Relaxed crystal structures

LuSbO3 (Pnma), relaxed in r2SCAN+rVV10:
{"group": "Pnma", "cell": {"a": 6.217, "b": 8.127, "c": 5.517}, "sites": [["Lu", "4b", 0, 0, 0.5], ["Sb", "4c", -0.0162, 0.25, 0.9816], ["O", "4c", 0.0439, 0.25, 0.3372], ["O", "8d", 0.1772, 0.0675, 0.8526]]}

BiSb3O8 (C2), relaxed in r2SCAN+rVV10:
{"group": "C2", "cell": {"a": 12.027, "b": 4.87, "c": 5.411, "beta": 105.2}, "sites": [["Bi", "2a", 0, 0.275, 0], ["Sb", "2b", 0, 0.7371, 0.5], ["Sb", "4c", 0.251, 0.2805, 0.7479], ["O", "4c", 0.19, 0.0912, 0.417], ["O", "4c", 0.8112, 0.9838, 0.0748], ["O", "4c", 0.0952, 0.4398, 0.7112], ["O", "4c", 0.9058, 0.6215, 0.7821]]}

LuSb3O8 (C2), relaxed in r2SCAN+rVV10:
{"group": "C2", "cell": {"a": 11.613, "b": 4.873, "c": 5.443, "beta": 104.34}, "sites": [["Lu", "2a", 0, 0.245, 0], ["Sb", "2b", 0, 0.7097, 0.5], ["Sb", "4c", 0.2505, 0.2577, 0.7468], ["O", "4c", 0.1839, 0.0575, 0.4265], ["O", "4c", 0.8243, 0.9906, 0.053], ["O", "4c", 0.094, 0.419, 0.7189], ["O", "4c", 0.9029, 0.582, 0.7803]]}
